Relaxed surfaces of CsSc4FeOsTe2 (Pmm2)

Miller indices refer to the conventional cell with roughly a = 4.6 Å, b = 11.6 Å, c = 9.2 Å. A slab's termination, or an adsorbate's site, needn't be the most stable one. Unless it was free, the lattice is the bulk crystal's, which may come from another functional.

A (010) slab with Cs6 beyond the crystal's formula (14 Cs, 8 Fe, 8 Os, 32 Sc and 16 Te atoms), relaxed in r2SCAN:
78
Lattice="9.0962 0 0 0 18.1376 0 0 0 28.1271" pbc="T T F"
Cs 0 18.107 8.505
Cs 4.548 18.11 8.54
Cs 4.548 4.573 8.61
Cs 0 4.714 8.579
Cs 4.548 9.045 8.605
Cs 0 13.493 8.563
Cs 4.548 13.616 8.602
Te 2.259 2.273 10.359
Te 6.837 2.273 10.359
Te 2.275 11.312 10.41
Te 6.821 11.312 10.41
Te 2.278 6.823 10.55
Te 6.818 6.823 10.55
Te 2.261 15.866 10.487
Te 6.835 15.866 10.487
Sc 2.284 0.013 12.537
Sc 6.813 0.013 12.537
Sc 0 2.247 12.508
Sc 4.548 2.234 12.508
Sc 2.273 4.506 12.518
Sc 6.823 4.506 12.518
Sc 0 11.306 12.511
Sc 4.548 11.307 12.517
Sc 2.273 13.577 12.517
Sc 6.824 13.577 12.517
Sc 4.548 15.903 12.548
Sc 0 6.838 12.561
Sc 4.548 6.838 12.571
Sc 2.282 9.093 12.556
Sc 6.814 9.093 12.556
Sc 0 15.891 12.554
Fe 4.548 0.008 14.049
Fe 0 0.008 14.051
Os 2.273 2.249 14.054
Os 6.823 2.249 14.054
Os 0 4.532 14.062
Os 4.548 4.534 14.064
Fe 2.273 6.813 14.068
Fe 6.823 6.813 14.068
Fe 0 9.077 14.076
Fe 4.548 9.077 14.078
Os 2.273 11.318 14.072
Os 6.823 11.318 14.072
Os 0 13.601 14.064
Os 4.548 13.603 14.063
Fe 2.273 15.882 14.059
Fe 6.823 15.882 14.059
Sc 2.282 0.024 15.571
Sc 6.815 0.024 15.571
Sc 0 2.237 15.616
Sc 4.548 2.238 15.609
Sc 2.273 4.508 15.61
Sc 6.824 4.508 15.61
Sc 0 6.822 15.572
Sc 4.548 6.834 15.579
Sc 2.284 9.082 15.589
Sc 6.812 9.082 15.589
Sc 0 11.316 15.618
Sc 4.548 11.303 15.619
Sc 2.273 13.574 15.609
Sc 6.823 13.574 15.609
Sc 0 15.907 15.566
Sc 4.548 15.906 15.556
Te 2.261 6.797 17.639
Te 6.835 6.797 17.639
Te 2.278 15.892 17.577
Te 6.818 15.892 17.577
Te 2.275 2.243 17.717
Te 6.821 2.243 17.717
Te 2.259 11.342 17.768
Te 6.837 11.342 17.768
Cs 4.548 4.547 19.525
Cs 4.548 13.642 19.516
Cs 0 13.783 19.547
Cs 4.548 18.113 19.521
Cs 0 4.424 19.563
Cs 0 9.038 19.621
Cs 4.548 9.041 19.587

A (010) slab with Cs4 beyond the crystal's formula (8 Cs, 4 Fe, 4 Os, 16 Sc and 8 Te atoms), relaxed in r2SCAN:
40
Lattice="4.5481 0 0 0 18.1376 0 0 0 28.1271" pbc="T T F"
Cs 0 9.033 8.527
Cs 0 18.102 8.527
Cs 0 4.567 8.552
Cs 0 13.636 8.552
Te 2.274 2.256 10.371
Te 2.274 11.325 10.371
Te 2.274 6.81 10.491
Te 2.274 15.879 10.491
Sc 2.274 0.01 12.55
Sc 0 2.245 12.515
Sc 2.274 4.518 12.519
Sc 2.274 9.079 12.55
Sc 0 11.314 12.515
Sc 2.274 13.586 12.519
Sc 0 6.834 12.557
Sc 0 15.903 12.557
Fe 0 0.009 14.064
Os 2.274 2.254 14.064
Os 0 4.537 14.064
Fe 2.274 6.813 14.064
Fe 0 9.078 14.064
Os 2.274 11.322 14.064
Os 0 13.606 14.064
Fe 2.274 15.882 14.064
Sc 2.274 0.01 15.578
Sc 0 2.245 15.612
Sc 2.274 4.518 15.608
Sc 0 6.834 15.571
Sc 2.274 9.079 15.578
Sc 0 11.314 15.612
Sc 2.274 13.586 15.608
Sc 0 15.903 15.571
Te 2.274 6.81 17.636
Te 2.274 15.879 17.636
Te 2.274 2.256 17.757
Te 2.274 11.325 17.757
Cs 0 4.567 19.575
Cs 0 9.033 19.6
Cs 0 13.636 19.575
Cs 0 18.102 19.6

A (010) slab (4 Cs, 4 Fe, 4 Os, 16 Sc and 8 Te atoms), relaxed in r2SCAN:
36
Lattice="4.5481 0 0 0 18.1376 0 0 0 28.1271" pbc="T T F"
Cs 0 0.148 8.584
Cs 0 13.442 8.597
Te 2.274 2.27 10.44
Te 2.274 11.318 10.452
Te 2.274 15.872 10.48
Te 2.274 6.814 10.733
Sc 2.274 0.018 12.547
Sc 0 2.234 12.499
Sc 2.274 4.472 12.49
Sc 0 6.836 12.531
Sc 2.274 9.129 12.534
Sc 0 11.32 12.508
Sc 2.274 13.582 12.528
Sc 0 15.9 12.567
Fe 0 0.014 14.049
Fe 2.274 6.81 14.01
Os 2.274 2.253 14.057
Os 0 4.532 14.063
Fe 0 9.084 14.079
Os 2.274 11.323 14.07
Os 0 13.601 14.064
Fe 2.274 15.879 14.118
Sc 2.274 0.06 15.594
Sc 0 2.251 15.619
Sc 2.274 4.513 15.599
Sc 0 6.831 15.56
Sc 2.274 9.087 15.581
Sc 0 11.303 15.628
Sc 2.274 13.54 15.637
Sc 0 15.904 15.597
Te 2.274 15.882 17.395
Te 2.274 6.803 17.647
Te 2.274 2.248 17.676
Te 2.274 11.339 17.688
Cs 0 4.374 19.53
Cs 0 9.216 19.541

A (010) slab with Cs5FeOsSc4 beyond the crystal's formula (20 Cs, 16 Fe, 16 Os, 64 Sc and 30 Te atoms, net moment 1 μB), relaxed in r2SCAN:
146
Lattice="4.5481 0 0 0 36.2751 0 0 0 39.8743" pbc="T T F"
Cs 0 4.59 8.536
Cs 0 9.096 8.529
Cs 0 31.724 8.542
Cs 0 36.22 8.517
Cs 0 13.916 8.649
Cs 0 26.907 8.643
Te 2.274 2.261 10.333
Te 2.274 11.416 10.325
Te 2.274 29.392 10.327
Te 2.274 6.835 10.469
Te 2.274 33.995 10.471
Te 2.274 15.998 10.632
Te 2.274 24.835 10.634
Sc 2.274 0.006 12.525
Sc 0 2.242 12.484
Sc 2.274 4.526 12.494
Sc 0 6.849 12.54
Sc 2.274 9.109 12.522
Sc 0 11.337 12.499
Sc 2.274 13.593 12.528
Sc 0 29.43 12.501
Sc 2.274 31.702 12.498
Sc 0 34.028 12.542
Sc 0 15.933 12.61
Sc 2.274 22.64 12.629
Sc 0 24.945 12.605
Sc 2.274 27.221 12.554
Sc 2.274 18.149 12.678
Sc 0 20.364 12.675
Fe 0 0.009 14.036
Os 2.274 2.254 14.023
Os 0 4.538 14.037
Fe 0 9.093 14.036
Os 2.274 11.334 14.047
Os 0 31.731 14.044
Fe 2.274 6.821 14.054
Os 0 13.613 14.077
Fe 2.274 15.897 14.138
Os 2.274 20.39 14.121
Fe 2.274 24.932 14.125
Fe 0 27.208 14.07
Os 2.274 29.449 14.05
Fe 2.274 34.011 14.058
Fe 0 18.147 14.166
Os 0 22.67 14.155
Sc 2.274 0.042 15.563
Sc 0 2.242 15.595
Sc 2.274 4.488 15.597
Sc 0 6.835 15.556
Sc 2.274 9.1 15.561
Sc 0 11.303 15.615
Sc 2.274 13.552 15.639
Sc 0 15.886 15.64
Sc 0 24.987 15.63
Sc 2.274 27.25 15.601
Sc 0 29.454 15.618
Sc 2.274 31.706 15.602
Sc 0 34.043 15.558
Sc 2.274 18.17 15.701
Sc 0 20.376 15.733
Sc 2.274 22.624 15.716
Te 2.274 6.803 17.505
Te 2.274 34.023 17.508
Te 2.274 15.838 17.584
Te 2.274 24.976 17.571
Te 2.274 2.261 17.656
Te 2.274 11.302 17.666
Te 2.274 29.487 17.668
Te 2.274 20.4 17.776
Cs 0 0.002 19.937
Cs 0 4.532 19.937
Cs 0 9.037 19.937
Cs 0 13.559 19.937
Cs 0 18.096 19.937
Cs 0 22.712 19.937
Cs 0 27.24 19.937
Cs 0 31.769 19.937
Te 2.274 20.4 22.098
Te 2.274 2.261 22.219
Te 2.274 11.302 22.208
Te 2.274 29.487 22.207
Te 2.274 15.838 22.29
Te 2.274 24.976 22.303
Te 2.274 6.803 22.369
Te 2.274 34.023 22.366
Sc 0 20.376 24.141
Sc 2.274 13.552 24.235
Sc 0 15.886 24.235
Sc 2.274 18.17 24.173
Sc 2.274 22.624 24.158
Sc 0 24.987 24.245
Sc 2.274 0.042 24.311
Sc 0 2.242 24.279
Sc 2.274 4.488 24.278
Sc 0 6.835 24.318
Sc 2.274 9.1 24.313
Sc 0 11.303 24.259
Sc 2.274 27.25 24.274
Sc 0 29.454 24.257
Sc 2.274 31.706 24.272
Sc 0 34.043 24.316
Fe 2.274 15.897 25.736
Fe 0 18.147 25.708
Os 0 22.67 25.72
Fe 2.274 24.932 25.749
Fe 0 0.009 25.838
Os 0 4.538 25.837
Fe 2.274 6.821 25.82
Fe 0 9.093 25.838
Os 2.274 11.334 25.827
Os 0 13.613 25.797
Os 2.274 20.39 25.753
Fe 0 27.208 25.804
Os 2.274 29.449 25.824
Os 0 31.731 25.83
Fe 2.274 34.011 25.816
Os 2.274 2.254 25.851
Sc 2.274 18.149 27.196
Sc 0 20.364 27.199
Sc 2.274 22.64 27.245
Sc 2.274 0.006 27.35
Sc 0 6.849 27.334
Sc 2.274 13.593 27.346
Sc 0 15.933 27.264
Sc 0 24.945 27.269
Sc 2.274 27.221 27.321
Sc 0 34.028 27.332
Sc 0 2.242 27.39
Sc 2.274 4.526 27.38
Sc 2.274 9.109 27.353
Sc 0 11.337 27.376
Sc 0 29.43 27.373
Sc 2.274 31.702 27.377
Te 2.274 15.998 29.242
Te 2.274 24.835 29.24
Te 2.274 6.835 29.405
Te 2.274 33.995 29.404
Te 2.274 2.261 29.541
Te 2.274 11.416 29.549
Te 2.274 29.392 29.548
Cs 0 13.916 31.225
Cs 0 26.907 31.232
Cs 0 4.59 31.338
Cs 0 9.096 31.346
Cs 0 31.724 31.332
Cs 0 36.22 31.357

A (010) slab with Cs3FeOsSc4 beyond the crystal's formula (18 Cs, 16 Fe, 16 Os, 64 Sc and 30 Te atoms, net moment 1.1 μB), relaxed in r2SCAN:
144
Lattice="9.0962 0 0 0 18.1376 0 0 0 39.8743" pbc="T T F"
Cs 4.543 4.619 8.598
Cs 0.034 4.712 8.583
Cs 4.546 17.919 8.619
Cs 9.093 17.918 8.61
Cs 4.795 9.509 8.769
Te 2.269 2.247 10.316
Te 6.831 2.261 10.329
Te 6.836 6.902 10.394
Te 2.198 11.347 10.421
Te 2.304 6.851 10.635
Te 6.817 15.794 10.623
Te 2.268 15.836 10.662
Sc 6.819 0.044 12.531
Sc 2.272 0.065 12.531
Sc 4.559 2.256 12.496
Sc 9.085 2.262 12.494
Sc 2.276 4.49 12.503
Sc 6.827 4.576 12.507
Sc 2.261 13.504 12.517
Sc 4.634 6.845 12.563
Sc 9.023 6.846 12.558
Sc 6.814 9.01 12.634
Sc 2.273 9.125 12.559
Sc 0.019 11.277 12.555
Sc 4.499 11.286 12.581
Sc 6.81 13.544 12.562
Sc 4.542 15.887 12.569
Sc 9.09 15.883 12.569
Fe 4.548 0.012 14.048
Fe 9.09 0.011 14.049
Os 6.821 2.254 14.037
Os 6.814 11.31 14.03
Os 2.273 2.258 14.055
Os 4.553 4.535 14.057
Os 9.092 4.538 14.054
Fe 2.275 6.806 14.051
Fe 6.823 6.817 14.148
Fe 4.541 9.071 14.102
Fe 9.095 9.07 14.103
Os 2.263 11.314 14.124
Os 4.538 13.597 14.093
Os 9.088 13.59 14.087
Fe 2.268 15.877 14.064
Fe 6.816 15.864 14.078
Sc 2.273 0.037 15.578
Sc 6.817 0.04 15.579
Sc 4.559 2.239 15.611
Sc 9.081 2.244 15.612
Sc 2.27 4.491 15.608
Sc 6.823 4.489 15.618
Sc 4.547 6.831 15.591
Sc 9.091 6.822 15.591
Sc 2.28 9.099 15.623
Sc 6.806 9.122 15.64
Sc 6.817 13.519 15.647
Sc 2.265 13.557 15.649
Sc 4.544 15.903 15.59
Sc 9.089 15.902 15.587
Sc 4.566 11.3 15.672
Sc 9.061 11.303 15.662
Te 2.271 6.788 17.529
Te 6.82 6.79 17.54
Te 2.268 15.888 17.529
Te 6.818 15.878 17.523
Te 2.273 2.256 17.653
Te 6.819 2.253 17.676
Te 2.263 11.328 17.699
Te 6.818 11.328 17.754
Cs 4.546 4.525 19.937
Cs 9.094 4.524 19.937
Cs 4.539 9.047 19.937
Cs 9.093 9.045 19.937
Cs 4.54 13.615 19.937
Cs 9.091 13.618 19.937
Cs 4.546 18.132 19.937
Cs 9.091 18.134 19.937
Te 6.818 11.328 22.12
Te 2.273 2.256 22.221
Te 6.819 2.253 22.198
Te 2.263 11.328 22.175
Te 2.271 6.788 22.346
Te 6.82 6.79 22.334
Te 2.268 15.888 22.345
Te 6.818 15.878 22.351
Sc 6.806 9.122 24.234
Sc 4.566 11.3 24.202
Sc 9.061 11.303 24.212
Sc 6.817 13.519 24.227
Sc 2.265 13.557 24.225
Sc 2.273 0.037 24.296
Sc 6.817 0.04 24.296
Sc 4.559 2.239 24.263
Sc 9.081 2.244 24.262
Sc 2.27 4.491 24.267
Sc 6.823 4.489 24.256
Sc 4.547 6.831 24.283
Sc 9.091 6.822 24.283
Sc 2.28 9.099 24.251
Sc 4.544 15.903 24.284
Sc 9.089 15.902 24.287
Fe 6.823 6.817 25.726
Fe 4.548 0.012 25.826
Fe 9.09 0.011 25.825
Os 2.273 2.258 25.819
Os 6.821 2.254 25.837
Os 4.553 4.535 25.818
Os 9.092 4.538 25.82
Fe 2.275 6.806 25.823
Fe 4.541 9.071 25.772
Fe 9.095 9.07 25.771
Os 2.263 11.314 25.75
Os 6.814 11.31 25.845
Os 4.538 13.597 25.781
Os 9.088 13.59 25.788
Fe 2.268 15.877 25.81
Fe 6.816 15.864 25.797
Sc 6.814 9.01 27.241
Sc 6.819 0.044 27.344
Sc 2.272 0.065 27.343
Sc 4.634 6.845 27.311
Sc 9.023 6.846 27.316
Sc 2.273 9.125 27.316
Sc 0.019 11.277 27.319
Sc 4.499 11.286 27.293
Sc 6.81 13.544 27.313
Sc 4.542 15.887 27.305
Sc 9.09 15.883 27.306
Sc 4.559 2.256 27.378
Sc 9.085 2.262 27.38
Sc 2.276 4.49 27.371
Sc 6.827 4.576 27.367
Sc 2.261 13.504 27.357
Te 2.304 6.851 29.239
Te 2.268 15.836 29.212
Te 6.817 15.794 29.251
Te 6.831 2.261 29.545
Te 6.836 6.902 29.481
Te 2.198 11.347 29.454
Te 2.269 2.247 29.558
Cs 4.795 9.509 31.105
Cs 4.543 4.619 31.276
Cs 0.034 4.712 31.292
Cs 4.546 17.919 31.256
Cs 9.093 17.918 31.264

A (010) slab with Fe2Os2Sc8Te4 beyond the crystal's formula (14 Cs, 16 Fe, 16 Os, 64 Sc and 32 Te atoms, net moment 0.2 μB), relaxed in r2SCAN:
142
Lattice="9.0962 0 0 0 18.1376 0 0 0 39.8743" pbc="T T F"
Cs 4.548 0.032 8.637
Cs 0 0.142 8.631
Cs 0 13.387 8.564
Te 2.283 2.274 10.442
Te 6.813 2.274 10.442
Te 2.297 11.323 10.469
Te 6.799 11.323 10.469
Te 2.258 15.889 10.572
Te 6.838 15.889 10.572
Te 2.274 6.787 10.719
Te 6.822 6.787 10.719
Sc 0 2.241 12.517
Sc 4.548 2.236 12.517
Sc 2.275 4.468 12.505
Sc 6.821 4.468 12.505
Sc 0 6.823 12.523
Sc 4.548 6.822 12.524
Sc 2.274 9.111 12.502
Sc 6.822 9.111 12.502
Sc 0 11.312 12.46
Sc 4.548 11.322 12.455
Sc 2.274 13.563 12.487
Sc 6.822 13.563 12.487
Sc 2.274 0.056 12.557
Sc 6.822 0.056 12.557
Sc 0 15.914 12.569
Sc 4.548 15.909 12.555
Fe 2.274 6.807 14.031
Fe 6.822 6.807 14.031
Os 2.275 11.329 14.023
Os 6.821 11.329 14.023
Os 0 13.606 14.046
Os 4.548 13.609 14.047
Fe 0 0.01 14.08
Fe 4.548 0.006 14.074
Os 2.274 2.248 14.087
Os 6.822 2.248 14.087
Os 0 4.526 14.08
Os 4.548 4.526 14.081
Fe 0 9.086 14.052
Fe 4.548 9.089 14.051
Fe 2.276 15.879 14.089
Fe 6.82 15.879 14.089
Sc 2.276 0.048 15.606
Sc 6.82 0.048 15.606
Sc 0 2.243 15.644
Sc 4.548 2.24 15.644
Sc 2.274 4.495 15.622
Sc 6.822 4.495 15.622
Sc 0 6.848 15.56
Sc 4.548 6.849 15.56
Sc 2.273 9.144 15.564
Sc 6.823 9.144 15.564
Sc 0 11.312 15.602
Sc 4.548 11.31 15.6
Sc 2.271 13.512 15.607
Sc 6.825 13.512 15.607
Sc 0 15.887 15.583
Sc 4.548 15.895 15.576
Te 2.274 6.828 17.503
Te 6.822 6.828 17.503
Te 2.276 15.855 17.497
Te 6.821 15.855 17.497
Te 2.274 2.269 17.701
Te 6.822 2.269 17.701
Te 2.275 11.321 17.7
Te 6.821 11.321 17.7
Cs 0 4.566 19.937
Cs 4.548 4.566 19.937
Cs 0 9.07 19.937
Cs 4.548 9.069 19.937
Cs 0 13.579 19.937
Cs 4.548 13.581 19.937
Cs 0 18.121 19.937
Cs 4.548 18.122 19.937
Te 2.274 2.269 22.173
Te 6.822 2.269 22.173
Te 2.275 11.321 22.174
Te 6.821 11.321 22.174
Te 2.274 6.828 22.372
Te 6.822 6.828 22.372
Te 2.276 15.855 22.377
Te 6.821 15.855 22.377
Sc 0 2.243 24.23
Sc 4.548 2.24 24.23
Sc 2.276 0.048 24.268
Sc 6.82 0.048 24.268
Sc 2.274 4.495 24.252
Sc 6.822 4.495 24.252
Sc 0 6.848 24.314
Sc 4.548 6.849 24.314
Sc 2.273 9.144 24.311
Sc 6.823 9.144 24.311
Sc 0 11.312 24.272
Sc 4.548 11.31 24.275
Sc 2.271 13.512 24.267
Sc 6.825 13.512 24.267
Sc 0 15.887 24.291
Sc 4.548 15.895 24.298
Fe 0 0.01 25.794
Fe 4.548 0.006 25.8
Os 2.274 2.248 25.788
Os 6.822 2.248 25.788
Os 0 4.526 25.794
Os 4.548 4.526 25.794
Fe 2.274 6.807 25.843
Fe 6.822 6.807 25.843
Fe 0 9.086 25.822
Fe 4.548 9.089 25.823
Os 0 13.606 25.829
Os 4.548 13.609 25.827
Fe 2.276 15.879 25.785
Fe 6.82 15.879 25.785
Os 2.275 11.329 25.851
Os 6.821 11.329 25.851
Sc 2.274 0.056 27.318
Sc 6.822 0.056 27.318
Sc 0 15.914 27.306
Sc 4.548 15.909 27.32
Sc 0 2.241 27.357
Sc 4.548 2.236 27.357
Sc 2.275 4.468 27.369
Sc 6.821 4.468 27.369
Sc 0 6.823 27.351
Sc 4.548 6.822 27.35
Sc 2.274 9.111 27.372
Sc 6.822 9.111 27.372
Sc 0 11.312 27.415
Sc 4.548 11.322 27.419
Sc 2.274 13.563 27.387
Sc 6.822 13.563 27.387
Te 2.274 6.787 29.156
Te 6.822 6.787 29.156
Te 2.258 15.889 29.302
Te 6.838 15.889 29.302
Te 2.283 2.274 29.432
Te 6.813 2.274 29.432
Te 2.297 11.323 29.405
Te 6.799 11.323 29.405
Cs 4.548 0.032 31.237
Cs 0 0.142 31.243
Cs 0 13.387 31.31

A (010) slab with Fe2Os2Sc8Te2 beyond the crystal's formula (14 Cs, 16 Fe, 16 Os, 64 Sc and 30 Te atoms, net moment 1.5 μB), relaxed in r2SCAN:
140
Lattice="9.0962 0 0 0 18.1376 0 0 0 39.8743" pbc="T T F"
Cs 0.001 4.802 8.605
Cs 0.001 17.938 8.659
Cs 4.547 18.038 8.652
Te 2.256 2.261 10.34
Te 6.839 2.259 10.343
Te 2.272 11.338 10.462
Te 6.816 15.828 10.634
Te 2.29 6.81 10.695
Te 6.809 6.847 10.682
Te 2.28 15.869 10.66
Sc 2.272 0.08 12.541
Sc 6.824 0.068 12.54
Sc 4.55 2.243 12.504
Sc 9.094 2.24 12.507
Sc 2.275 4.449 12.496
Sc 6.821 4.458 12.492
Sc 0.005 6.835 12.546
Sc 4.544 6.83 12.541
Sc 2.277 9.129 12.512
Sc 0.035 11.312 12.524
Sc 4.512 11.309 12.523
Sc 2.275 13.541 12.49
Sc 6.819 9.101 12.578
Sc 6.821 13.571 12.554
Sc 0.001 15.905 12.57
Sc 4.547 15.909 12.572
Fe 2.275 6.804 14.04
Fe 6.821 6.821 14.045
Os 6.822 11.324 14.01
Fe 4.551 0.019 14.065
Fe 9.093 0.013 14.068
Os 2.276 2.254 14.087
Os 6.82 2.254 14.079
Os 4.55 4.529 14.064
Os 9.093 4.531 14.059
Fe 0.003 9.084 14.071
Fe 4.545 9.082 14.069
Os 2.274 11.328 14.068
Os 0.001 13.604 14.073
Os 4.546 13.605 14.074
Fe 2.274 15.884 14.072
Fe 6.822 15.872 14.077
Sc 2.274 0.028 15.593
Sc 6.822 0.023 15.592
Sc 4.551 2.241 15.632
Sc 9.093 2.246 15.633
Sc 2.269 4.511 15.613
Sc 6.826 4.516 15.613
Sc 4.549 6.846 15.575
Sc 9.094 6.839 15.578
Sc 2.276 9.129 15.591
Sc 6.819 9.132 15.602
Sc 0 11.31 15.641
Sc 4.548 11.308 15.641
Sc 2.274 13.533 15.634
Sc 6.822 13.519 15.635
Sc 4.55 15.896 15.592
Sc 9.094 15.894 15.592
Te 2.275 6.817 17.521
Te 6.821 6.816 17.533
Te 2.274 15.869 17.525
Te 6.822 15.865 17.532
Te 2.275 2.267 17.665
Te 6.821 2.267 17.664
Te 2.273 11.325 17.719
Te 6.822 11.323 17.715
Cs 0.003 4.555 19.937
Cs 4.551 4.555 19.937
Cs 0 9.062 19.937
Cs 4.544 9.061 19.937
Cs 0.002 13.598 19.937
Cs 4.549 13.595 19.937
Cs 4.546 18.124 19.937
Cs 9.092 18.126 19.937
Te 2.275 2.267 22.209
Te 6.821 2.267 22.21
Te 2.273 11.325 22.155
Te 6.822 11.323 22.159
Te 6.821 6.816 22.341
Te 2.274 15.869 22.349
Te 6.822 15.865 22.343
Te 2.275 6.817 22.353
Sc 4.551 2.241 24.242
Sc 9.093 2.246 24.241
Sc 0 11.31 24.234
Sc 4.548 11.308 24.233
Sc 2.274 13.533 24.24
Sc 6.822 13.519 24.239
Sc 2.274 0.028 24.281
Sc 6.822 0.023 24.283
Sc 2.269 4.511 24.261
Sc 6.826 4.516 24.262
Sc 4.549 6.846 24.299
Sc 9.094 6.839 24.296
Sc 2.276 9.129 24.283
Sc 6.819 9.132 24.272
Sc 4.55 15.896 24.282
Sc 9.094 15.894 24.283
Fe 4.551 0.019 25.81
Fe 9.093 0.013 25.807
Os 2.276 2.254 25.787
Os 6.82 2.254 25.795
Os 4.55 4.529 25.81
Os 9.093 4.531 25.815
Fe 2.275 6.804 25.834
Fe 6.821 6.821 25.83
Fe 0.003 9.084 25.803
Fe 4.545 9.082 25.805
Os 2.274 11.328 25.806
Os 0.001 13.604 25.801
Os 4.546 13.605 25.801
Fe 2.274 15.884 25.803
Fe 6.822 15.872 25.797
Os 6.822 11.324 25.864
Sc 2.272 0.08 27.333
Sc 6.824 0.068 27.334
Sc 0.005 6.835 27.328
Sc 4.544 6.83 27.333
Sc 6.819 9.101 27.297
Sc 6.821 13.571 27.321
Sc 0.001 15.905 27.304
Sc 4.547 15.909 27.303
Sc 4.55 2.243 27.37
Sc 9.094 2.24 27.367
Sc 2.275 4.449 27.378
Sc 6.821 4.458 27.382
Sc 2.277 9.129 27.362
Sc 0.035 11.312 27.351
Sc 4.512 11.309 27.351
Sc 2.275 13.541 27.385
Te 2.29 6.81 29.179
Te 6.809 6.847 29.192
Te 6.816 15.828 29.241
Te 2.28 15.869 29.215
Te 2.272 11.338 29.413
Te 2.256 2.261 29.534
Te 6.839 2.259 29.531
Cs 0.001 17.938 31.215
Cs 4.547 18.038 31.222
Cs 0.001 4.802 31.269

A (010) slab with CsFeOsSc4 beyond the crystal's formula (8 Cs, 8 Fe, 8 Os, 32 Sc and 14 Te atoms, net moment 1.3 μB), relaxed in r2SCAN:
70
Lattice="4.5481 0 0 0 18.1376 0 0 0 39.8743" pbc="T T F"
Cs 0 8.842 8.616
Cs 0 13.845 8.631
Te 2.274 11.337 10.285
Te 2.274 6.729 10.602
Te 2.274 15.97 10.603
Sc 2.274 9.114 12.511
Sc 0 11.317 12.479
Sc 2.274 13.566 12.491
Sc 2.274 0.009 12.632
Sc 0 2.228 12.628
Sc 2.274 4.51 12.581
Sc 0 6.826 12.564
Sc 0 15.917 12.57
Fe 0 9.083 14.033
Os 2.274 11.324 14.036
Os 0 13.603 14.043
Fe 0 0.007 14.12
Os 2.274 2.254 14.072
Os 0 4.538 14.107
Fe 2.274 6.806 14.077
Fe 2.274 15.888 14.093
Sc 0 6.847 15.591
Sc 2.274 9.103 15.563
Sc 0 11.311 15.602
Sc 2.274 13.564 15.606
Sc 0 15.889 15.601
Sc 2.274 0.038 15.658
Sc 0 2.24 15.689
Sc 2.274 4.482 15.672
Te 2.274 6.829 17.538
Te 2.274 11.324 17.648
Te 2.274 15.85 17.553
Te 2.274 2.264 17.742
Cs 0 4.561 19.937
Cs 0 9.072 19.937
Cs 0 13.582 19.937
Cs 0 18.104 19.937
Te 2.274 2.264 22.132
Te 2.274 11.324 22.226
Te 2.274 6.829 22.337
Te 2.274 15.85 22.321
Sc 2.274 0.038 24.216
Sc 0 2.24 24.185
Sc 2.274 4.482 24.202
Sc 0 6.847 24.284
Sc 2.274 9.103 24.311
Sc 0 11.311 24.272
Sc 2.274 13.564 24.268
Sc 0 15.889 24.273
Fe 0 0.007 25.754
Os 2.274 2.254 25.802
Os 0 4.538 25.768
Fe 2.274 6.806 25.797
Fe 0 9.083 25.841
Os 2.274 11.324 25.839
Os 0 13.603 25.831
Fe 2.274 15.888 25.781
Sc 2.274 0.009 27.243
Sc 0 2.228 27.247
Sc 2.274 4.51 27.293
Sc 0 6.826 27.31
Sc 0 15.917 27.304
Sc 2.274 9.114 27.363
Sc 0 11.317 27.395
Sc 2.274 13.566 27.384
Te 2.274 6.729 29.272
Te 2.274 15.97 29.271
Te 2.274 11.337 29.59
Cs 0 13.845 31.244
Cs 0 8.842 31.259
